Relaxed structures from a DFT study of interstitial C at the prismatic ⟨a⟩ edge dislocation in Ru (P63/mmc)

They can include metastable forms and reference structures, such as a clean host or a free molecule. Learned potentials proposed many of the starting structures, and made any amorphous part.

The defect in the dipole's cell (CRu648), relaxed in PBEsol with the first 422 atoms held:
649
Lattice="36.5623 0 0 1.2785 27.9945 0 0 0 8.4954" pbc="T T T"
Ru 33.139 1.44 0.001
Ru 16.396 1.511 0.001
Ru 13.59 1.647 0.001
Ru 35.95 1.571 0.001
Ru 2.203 1.706 0.001
Ru 5.069 1.844 0.001
Ru 10.767 1.772 0.001
Ru 7.897 1.909 0.001
Ru 20.654 3.629 0.001
Ru 28.887 3.576 0.001
Ru 17.89 3.741 0.001
Ru 31.65 3.666 0.001
Ru 34.426 3.784 0.001
Ru 0.657 3.914 0.001
Ru 15.121 3.865 0.001
Ru 12.313 3.998 0.001
Ru 3.474 4.056 0.001
Ru 9.509 4.143 0.001
Ru 6.395 4.243 0.001
Ru 22.066 5.915 0.001
Ru 24.777 5.869 0.001
Ru 27.488 5.876 0.001
Ru 30.207 5.932 0.001
Ru 19.352 6 0.001
Ru 32.933 6.026 0.001
Ru 16.627 6.112 0.001
Ru 35.669 6.143 0.001
Ru 13.882 6.231 0.001
Ru 1.887 6.271 0.001
Ru 4.671 6.44 0
Ru 8.126 6.424 0.002
Ru 11.076 6.373 0.001
Ru 23.445 8.224 0.001
Ru 26.122 8.202 0.002
Ru 28.802 8.229 0.001
Ru 20.774 8.295 0.001
Ru 31.477 8.304 0.001
Ru 18.115 8.397 0.001
Ru 34.137 8.417 0.001
Ru 15.479 8.521 0.001
Ru 36.764 8.554 0.001
Ru 2.775 8.739 0.001
Ru 12.884 8.674 0.001
Ru 5.314 8.927 0
Ru 10.343 8.872 0.001
Ru 7.816 8.973 0
Ru 24.787 10.545 0.002
Ru 27.44 10.544 0.001
Ru 22.142 10.601 0.001
Ru 30.089 10.6 0.002
Ru 19.509 10.702 0.001
Ru 32.725 10.705 0.001
Ru 16.89 10.828 0.001
Ru 35.343 10.842 0.001
Ru 1.378 11.002 0.001
Ru 14.286 10.968 0.001
Ru 11.699 11.111 0
Ru 3.963 11.15 0
Ru 9.12 11.232 0
Ru 6.54 11.268 0
Ru 18.256 13.143 0.001
Ru 33.964 13.14 0.001
Ru 15.657 13.281 0.001
Ru 36.562 13.297 0.001
Ru 2.6 13.446 0.001
Ru 13.059 13.422 0.001
Ru 10.453 13.534 0
Ru 5.211 13.555 0
Ru 7.834 13.588 0
Ru 17.01 15.596 0.001
Ru 35.2 15.591 0.001
Ru 1.245 15.732 0.001
Ru 14.404 15.726 0.001
Ru 3.868 15.844 0.001
Ru 11.784 15.834 0.001
Ru 6.508 15.903 0
Ru 9.151 15.898 0
Ru 15.769 18.034 0.001
Ru 36.43 18.025 0.001
Ru 2.503 18.141 0.001
Ru 13.133 18.141 0.001
Ru 5.159 18.216 0.001
Ru 7.822 18.243 0
Ru 10.483 18.217 0.001
Ru 1.092 20.422 0.001
Ru 14.523 20.439 0.001
Ru 3.776 20.514 0.001
Ru 11.845 20.524 0.001
Ru 6.469 20.566 0.001
Ru 9.158 20.57 0.001
Ru 2.343 22.786 0.001
Ru 13.249 22.813 0.001
Ru 5.077 22.868 0.001
Ru 7.804 22.904 0.001
Ru 10.526 22.884 0.001
Ru 37.432 25.022 0.001
Ru 3.651 25.136 0.001
Ru 14.694 25.067 0.001
Ru 6.417 25.216 0.001
Ru 9.171 25.229 0.001
Ru 11.925 25.176 0.001
Ru 35.924 27.229 0.001
Ru 16.175 27.292 0.001
Ru 2.173 27.36 0.001
Ru 13.38 27.418 0.001
Ru 4.981 27.483 0.001
Ru 10.567 27.534 0.001
Ru 7.786 27.562 0.001
Ru 14.957 0.839 2.125
Ru 34.579 0.771 2.125
Ru 0.827 0.902 2.125
Ru 3.659 1.037 2.125
Ru 12.157 0.965 2.125
Ru 6.496 1.134 2.125
Ru 9.307 1.102 2.125
Ru 19.245 2.928 2.125
Ru 30.288 2.863 2.125
Ru 16.472 3.05 2.125
Ru 33.07 2.978 2.125
Ru 35.86 3.106 2.125
Ru 2.108 3.243 2.125
Ru 13.678 3.187 2.125
Ru 10.872 3.315 2.124
Ru 4.968 3.399 2.125
Ru 7.934 3.515 2.124
Ru 23.413 5.112 2.125
Ru 26.134 5.093 2.125
Ru 28.861 5.13 2.125
Ru 20.689 5.183 2.125
Ru 31.595 5.213 2.125
Ru 17.957 5.288 2.125
Ru 34.339 5.323 2.125
Ru 0.541 5.446 2.125
Ru 15.217 5.404 2.125
Ru 12.43 5.527 2.125
Ru 3.346 5.568 2.125
Ru 6.318 5.638 2.125
Ru 9.603 5.611 2.124
Ru 24.779 7.427 2.125
Ru 27.469 7.432 2.125
Ru 22.092 7.472 2.125
Ru 30.161 7.484 2.125
Ru 19.414 7.556 2.125
Ru 32.845 7.577 2.125
Ru 16.748 7.666 2.125
Ru 35.508 7.695 2.125
Ru 1.57 7.84 2.125
Ru 14.112 7.795 2.125
Ru 4.108 8.04 2.125
Ru 6.596 8.019 2.122
Ru 11.534 7.96 2.124
Ru 9.025 8.075 2.125
Ru 23.453 9.779 2.125
Ru 26.115 9.755 2.125
Ru 28.778 9.782 2.125
Ru 20.803 9.855 2.125
Ru 31.433 9.858 2.125
Ru 18.169 9.961 2.125
Ru 34.069 9.974 2.125
Ru 15.552 10.085 2.125
Ru 36.681 10.11 2.125
Ru 12.957 10.219 2.124
Ru 2.706 10.267 2.124
Ru 5.28 10.43 2.124
Ru 10.38 10.374 2.124
Ru 7.823 10.495 2.124
Ru 19.533 12.269 2.125
Ru 32.691 12.267 2.125
Ru 16.926 12.399 2.125
Ru 35.298 12.409 2.125
Ru 14.328 12.541 2.125
Ru 1.331 12.571 2.125
Ru 3.927 12.704 2.124
Ru 11.735 12.678 2.124
Ru 6.529 12.803 2.124
Ru 9.135 12.777 2.124
Ru 15.679 14.852 2.125
Ru 36.534 14.86 2.125
Ru 2.579 14.997 2.124
Ru 13.073 14.981 2.124
Ru 5.198 15.096 2.124
Ru 7.83 15.126 2.124
Ru 10.457 15.081 2.124
Ru 1.212 17.295 2.125
Ru 14.427 17.294 2.125
Ru 3.847 17.399 2.124
Ru 11.796 17.395 2.124
Ru 6.497 17.454 2.124
Ru 9.149 17.451 2.124
Ru 2.46 19.695 2.125
Ru 13.163 19.7 2.124
Ru 5.136 19.769 2.124
Ru 7.815 19.795 2.124
Ru 10.493 19.772 2.124
Ru 1.005 21.973 2.125
Ru 14.585 21.995 2.125
Ru 3.73 22.066 2.125
Ru 6.45 22.121 2.124
Ru 9.16 22.127 2.124
Ru 11.872 22.081 2.124
Ru 2.289 24.333 2.125
Ru 5.052 24.422 2.124
Ru 10.537 24.442 2.125
Ru 13.284 24.367 2.125
Ru 7.796 24.463 2.124
Ru 14.748 26.611 2.125
Ru 37.363 26.559 2.125
Ru 3.606 26.682 2.125
Ru 11.949 26.733 2.125
Ru 6.4 26.777 2.125
Ru 9.174 26.795 2.124
Ru 33.139 1.44 4.249
Ru 16.396 1.511 4.249
Ru 13.59 1.647 4.249
Ru 35.95 1.571 4.249
Ru 2.203 1.706 4.249
Ru 5.069 1.844 4.248
Ru 10.767 1.772 4.249
Ru 7.897 1.909 4.248
Ru 20.654 3.629 4.249
Ru 28.887 3.576 4.249
Ru 17.89 3.741 4.249
Ru 31.65 3.666 4.249
Ru 34.426 3.784 4.249
Ru 0.657 3.914 4.249
Ru 15.121 3.864 4.249
Ru 12.313 3.998 4.249
Ru 3.474 4.056 4.248
Ru 9.509 4.143 4.249
Ru 6.395 4.243 4.249
Ru 22.066 5.915 4.249
Ru 24.777 5.869 4.249
Ru 27.488 5.876 4.249
Ru 30.207 5.932 4.249
Ru 19.352 6 4.249
Ru 32.933 6.026 4.249
Ru 16.627 6.112 4.249
Ru 35.669 6.143 4.249
Ru 13.882 6.231 4.248
Ru 1.887 6.271 4.248
Ru 4.671 6.439 4.248
Ru 8.126 6.424 4.25
Ru 11.076 6.373 4.249
Ru 23.445 8.224 4.249
Ru 26.122 8.202 4.249
Ru 28.802 8.229 4.249
Ru 20.774 8.295 4.249
Ru 31.477 8.304 4.249
Ru 18.115 8.397 4.249
Ru 34.137 8.417 4.249
Ru 15.479 8.521 4.249
Ru 36.764 8.554 4.249
Ru 2.775 8.739 4.248
Ru 12.884 8.674 4.248
Ru 5.314 8.927 4.248
Ru 10.343 8.872 4.249
Ru 7.816 8.973 4.247
Ru 24.787 10.545 4.249
Ru 27.44 10.544 4.249
Ru 22.142 10.601 4.249
Ru 30.089 10.6 4.249
Ru 19.509 10.702 4.249
Ru 32.725 10.705 4.249
Ru 16.89 10.828 4.249
Ru 35.343 10.842 4.249
Ru 1.378 11.002 4.248
Ru 14.286 10.968 4.249
Ru 11.699 11.111 4.248
Ru 3.963 11.15 4.248
Ru 9.12 11.232 4.248
Ru 6.54 11.268 4.248
Ru 18.256 13.143 4.249
Ru 33.964 13.14 4.249
Ru 15.657 13.281 4.249
Ru 36.562 13.297 4.249
Ru 2.6 13.446 4.248
Ru 13.059 13.422 4.248
Ru 10.453 13.534 4.248
Ru 5.211 13.555 4.248
Ru 7.834 13.588 4.248
Ru 17.01 15.596 4.249
Ru 35.2 15.591 4.249
Ru 1.245 15.732 4.248
Ru 14.404 15.726 4.248
Ru 3.868 15.844 4.248
Ru 11.784 15.834 4.248
Ru 6.508 15.903 4.248
Ru 9.151 15.898 4.248
Ru 15.769 18.034 4.249
Ru 36.43 18.025 4.249
Ru 2.503 18.141 4.248
Ru 13.133 18.141 4.248
Ru 5.159 18.216 4.248
Ru 7.822 18.243 4.248
Ru 10.483 18.217 4.248
Ru 1.092 20.422 4.249
Ru 14.523 20.439 4.248
Ru 3.776 20.514 4.248
Ru 11.845 20.524 4.248
Ru 6.469 20.566 4.248
Ru 9.158 20.57 4.248
Ru 2.343 22.786 4.249
Ru 13.249 22.813 4.248
Ru 5.077 22.868 4.248
Ru 7.804 22.904 4.248
Ru 10.526 22.884 4.248
Ru 37.432 25.022 4.249
Ru 3.651 25.136 4.249
Ru 14.694 25.067 4.249
Ru 6.417 25.216 4.248
Ru 9.171 25.229 4.248
Ru 11.925 25.176 4.248
Ru 35.924 27.229 4.249
Ru 16.175 27.292 4.249
Ru 2.173 27.36 4.249
Ru 13.38 27.418 4.249
Ru 4.981 27.483 4.249
Ru 10.567 27.534 4.248
Ru 7.786 27.562 4.248
Ru 14.957 0.839 6.372
Ru 34.579 0.771 6.373
Ru 0.827 0.902 6.372
Ru 3.659 1.037 6.372
Ru 12.157 0.965 6.373
Ru 6.496 1.134 6.372
Ru 9.307 1.102 6.372
Ru 19.245 2.928 6.373
Ru 30.288 2.863 6.373
Ru 16.472 3.05 6.373
Ru 33.07 2.978 6.373
Ru 35.86 3.106 6.372
Ru 2.108 3.243 6.372
Ru 13.678 3.187 6.373
Ru 10.872 3.315 6.372
Ru 4.968 3.399 6.372
Ru 7.934 3.515 6.372
Ru 23.413 5.112 6.373
Ru 26.134 5.093 6.373
Ru 28.861 5.13 6.373
Ru 20.689 5.183 6.373
Ru 31.595 5.213 6.373
Ru 17.957 5.288 6.373
Ru 34.339 5.323 6.372
Ru 0.541 5.446 6.372
Ru 15.217 5.404 6.373
Ru 12.43 5.527 6.373
Ru 3.346 5.568 6.373
Ru 6.318 5.638 6.373
Ru 9.602 5.611 6.372
Ru 24.779 7.427 6.373
Ru 27.469 7.432 6.373
Ru 22.092 7.472 6.373
Ru 30.161 7.484 6.373
Ru 19.414 7.556 6.373
Ru 32.845 7.577 6.372
Ru 16.748 7.666 6.373
Ru 35.508 7.695 6.373
Ru 1.57 7.84 6.373
Ru 14.112 7.795 6.372
Ru 4.108 8.04 6.372
Ru 6.596 8.019 6.37
Ru 11.534 7.96 6.372
Ru 9.025 8.075 6.372
Ru 23.453 9.779 6.373
Ru 26.115 9.755 6.373
Ru 28.778 9.782 6.373
Ru 20.803 9.855 6.373
Ru 31.433 9.858 6.373
Ru 18.169 9.961 6.373
Ru 34.069 9.974 6.373
Ru 15.552 10.085 6.372
Ru 36.681 10.11 6.372
Ru 12.957 10.219 6.372
Ru 2.706 10.267 6.372
Ru 5.28 10.43 6.371
Ru 10.38 10.374 6.372
Ru 7.823 10.495 6.371
Ru 19.533 12.269 6.373
Ru 32.691 12.267 6.373
Ru 16.926 12.399 6.372
Ru 35.298 12.409 6.372
Ru 14.328 12.541 6.372
Ru 1.331 12.571 6.372
Ru 3.927 12.704 6.372
Ru 11.735 12.678 6.372
Ru 6.529 12.803 6.371
Ru 9.135 12.777 6.371
Ru 15.679 14.852 6.372
Ru 36.534 14.86 6.372
Ru 2.579 14.997 6.372
Ru 13.073 14.981 6.372
Ru 5.198 15.096 6.371
Ru 7.83 15.126 6.372
Ru 10.457 15.081 6.371
Ru 1.212 17.295 6.372
Ru 14.427 17.294 6.372
Ru 3.847 17.399 6.372
Ru 11.796 17.395 6.372
Ru 6.497 17.454 6.372
Ru 9.149 17.451 6.372
Ru 2.46 19.695 6.372
Ru 13.163 19.7 6.372
Ru 5.136 19.769 6.372
Ru 7.815 19.795 6.372
Ru 10.493 19.772 6.372
Ru 1.005 21.973 6.372
Ru 14.585 21.995 6.372
Ru 3.73 22.066 6.372
Ru 6.45 22.121 6.372
Ru 9.16 22.127 6.372
Ru 11.872 22.081 6.372
Ru 2.289 24.333 6.372
Ru 5.052 24.422 6.372
Ru 10.537 24.442 6.372
Ru 13.284 24.367 6.372
Ru 7.796 24.463 6.372
Ru 14.748 26.611 6.372
Ru 37.363 26.559 6.372
Ru 3.606 26.682 6.372
Ru 11.949 26.733 6.372
Ru 6.4 26.777 6.372
Ru 9.174 26.795 6.372
Ru 24.768 1.194 0
Ru 27.542 1.22 0.001
Ru 21.995 1.253 0.001
Ru 30.342 1.324 0.001
Ru 19.192 1.384 0.001
Ru 23.402 3.55 0.001
Ru 26.141 3.531 0.001
Ru 23.478 12.912 0.002
Ru 26.107 12.868 0.002
Ru 28.738 12.905 0.002
Ru 20.862 13.01 0.002
Ru 31.357 13.004 0.001
Ru 24.798 15.209 0.003
Ru 27.405 15.198 0.002
Ru 22.195 15.308 0.003
Ru 30.01 15.293 0.001
Ru 19.605 15.447 0.002
Ru 32.603 15.432 0.001
Ru 26.099 17.513 0.003
Ru 23.536 17.587 0.004
Ru 28.657 17.567 0.001
Ru 31.228 17.742 0
Ru 20.968 17.77 0.002
Ru 18.377 17.905 0.002
Ru 33.817 17.887 0.001
Ru 27.334 19.908 0.015
Ru 22.378 20.02 0.001
Ru 19.806 20.196 0.004
Ru 17.181 20.327 0.001
Ru 34.994 20.302 0.001
Ru 27.785 22.346 0.028
Ru 24.313 22.367 0.026
Ru 30.672 22.43 0.002
Ru 21.453 22.459 0.009
Ru 18.713 22.592 0.002
Ru 33.423 22.557 0
Ru 15.974 22.708 0.001
Ru 36.172 22.676 0.001
Ru 26.05 24.455 0.005
Ru 29.03 24.64 0.001
Ru 23.057 24.679 0.002
Ru 20.251 24.812 0
Ru 17.461 24.946 0.002
Ru 34.658 24.898 0.001
Ru 27.445 26.85 0
Ru 24.65 26.867 0.001
Ru 21.782 27.027 0
Ru 30.306 26.979 0.001
Ru 33.124 27.104 0.001
Ru 18.978 27.159 0.002
Ru 24.869 19.902 0.056
Ru 23.381 0.447 2.125
Ru 26.153 0.428 2.125
Ru 28.971 0.528 2.124
Ru 20.559 0.577 2.124
Ru 31.771 0.644 2.125
Ru 17.765 0.704 2.125
Ru 22.017 2.814 2.125
Ru 24.768 2.763 2.125
Ru 27.521 2.78 2.125
Ru 24.786 12.097 2.126
Ru 27.43 12.095 2.126
Ru 22.152 12.159 2.126
Ru 30.068 12.156 2.125
Ru 26.101 14.407 2.126
Ru 28.725 14.446 2.126
Ru 23.48 14.456 2.127
Ru 20.873 14.565 2.126
Ru 31.336 14.554 2.125
Ru 18.276 14.711 2.126
Ru 33.934 14.705 2.125
Ru 27.39 16.733 2.127
Ru 24.807 16.753 2.129
Ru 22.225 16.872 2.127
Ru 29.97 16.853 2.125
Ru 19.641 17.02 2.126
Ru 32.556 16.999 2.124
Ru 17.042 17.164 2.126
Ru 35.155 17.157 2.125
Ru 26.108 19.017 2.133
Ru 23.566 19.098 2.127
Ru 28.621 19.07 2.118
Ru 21.038 19.316 2.127
Ru 31.152 19.279 2.123
Ru 33.733 19.446 2.126
Ru 18.447 19.47 2.127
Ru 15.818 19.597 2.125
Ru 36.362 19.581 2.125
Ru 29.372 21.545 2.124
Ru 22.799 21.597 2.121
Ru 32.093 21.732 2.125
Ru 20.032 21.76 2.126
Ru 17.299 21.882 2.125
Ru 34.849 21.855 2.124
Ru 24.396 23.842 2.125
Ru 27.659 23.78 2.127
Ru 21.613 23.995 2.121
Ru 30.494 23.956 2.118
Ru 18.81 24.133 2.127
Ru 33.306 24.092 2.126
Ru 36.083 24.215 2.124
Ru 16.045 24.254 2.125
Ru 26.051 26.049 2.131
Ru 23.173 26.216 2.123
Ru 28.898 26.168 2.121
Ru 20.345 26.348 2.125
Ru 31.756 26.301 2.124
Ru 34.561 26.433 2.125
Ru 17.541 26.486 2.125
Ru 25.856 21.594 2.282
Ru 24.768 1.193 4.249
Ru 27.541 1.218 4.248
Ru 21.996 1.252 4.249
Ru 30.343 1.325 4.248
Ru 19.191 1.385 4.249
Ru 23.402 3.55 4.249
Ru 26.141 3.531 4.249
Ru 23.478 12.911 4.25
Ru 20.862 13.011 4.25
Ru 31.356 13.004 4.249
Ru 30.008 15.297 4.249
Ru 19.606 15.448 4.249
Ru 32.602 15.432 4.249
Ru 28.649 17.579 4.25
Ru 31.226 17.741 4.248
Ru 18.379 17.906 4.25
Ru 33.815 17.888 4.248
Ru 24.89 19.911 4.224
Ru 27.309 19.947 4.235
Ru 19.814 20.2 4.248
Ru 32.364 20.168 4.248
Ru 17.182 20.328 4.25
Ru 34.993 20.303 4.248
Ru 24.233 22.37 4.236
Ru 27.823 22.353 4.215
Ru 30.654 22.431 4.246
Ru 21.468 22.46 4.247
Ru 18.708 22.591 4.25
Ru 33.425 22.557 4.248
Ru 15.975 22.708 4.249
Ru 36.171 22.677 4.248
Ru 29.045 24.643 4.242
Ru 23.043 24.687 4.248
Ru 20.254 24.81 4.25
Ru 31.854 24.766 4.248
Ru 17.46 24.946 4.249
Ru 34.658 24.898 4.248
Ru 27.448 26.846 4.247
Ru 24.642 26.865 4.247
Ru 30.307 26.98 4.247
Ru 33.123 27.103 4.248
Ru 18.979 27.158 4.248
Ru 26.107 12.87 4.25
Ru 28.738 12.904 4.25
Ru 24.798 15.212 4.252
Ru 27.405 15.199 4.251
Ru 22.196 15.312 4.25
Ru 26.1 17.496 4.255
Ru 23.544 17.604 4.255
Ru 20.97 17.769 4.251
Ru 22.387 20.024 4.253
Ru 29.812 19.971 4.252
Ru 26.042 24.404 4.252
Ru 21.78 27.03 4.25
Ru 26.031 21.634 5.989
Ru 27.689 23.803 6.347
Ru 23.379 0.446 6.372
Ru 26.154 0.428 6.371
Ru 28.971 0.528 6.372
Ru 20.56 0.577 6.373
Ru 31.771 0.644 6.372
Ru 17.765 0.703 6.373
Ru 22.017 2.814 6.373
Ru 24.768 2.762 6.372
Ru 27.521 2.78 6.372
Ru 24.786 12.097 6.373
Ru 27.43 12.096 6.373
Ru 22.152 12.16 6.373
Ru 30.068 12.156 6.373
Ru 26.101 14.408 6.375
Ru 28.724 14.448 6.373
Ru 23.48 14.457 6.374
Ru 20.874 14.567 6.374
Ru 31.335 14.556 6.372
Ru 18.277 14.712 6.373
Ru 33.934 14.705 6.372
Ru 27.387 16.74 6.376
Ru 24.806 16.754 6.378
Ru 22.226 16.879 6.374
Ru 29.968 16.856 6.372
Ru 19.641 17.019 6.374
Ru 32.556 17 6.372
Ru 17.042 17.165 6.373
Ru 35.155 17.157 6.372
Ru 26.093 19.036 6.358
Ru 23.581 19.111 6.383
Ru 28.606 19.077 6.375
Ru 21.039 19.319 6.374
Ru 31.15 19.28 6.372
Ru 33.733 19.446 6.371
Ru 18.449 19.471 6.372
Ru 15.819 19.596 6.372
Ru 36.362 19.58 6.372
Ru 22.753 21.589 6.375
Ru 29.372 21.554 6.368
Ru 32.095 21.734 6.37
Ru 20.038 21.763 6.373
Ru 17.298 21.882 6.374
Ru 34.848 21.855 6.373
Ru 24.399 23.841 6.354
Ru 21.62 23.995 6.379
Ru 30.485 23.958 6.376
Ru 18.808 24.133 6.372
Ru 33.309 24.092 6.371
Ru 36.082 24.215 6.372
Ru 16.045 24.254 6.373
Ru 26.05 26.048 6.366
Ru 23.181 26.205 6.375
Ru 28.902 26.168 6.373
Ru 20.342 26.349 6.373
Ru 31.756 26.303 6.372
Ru 34.561 26.433 6.372
Ru 17.542 26.486 6.373
C 26.053 21.534 7.976
Ru 29.818 19.977 8.491
Ru 32.373 20.166 8.494
Ru 31.859 24.769 8.494
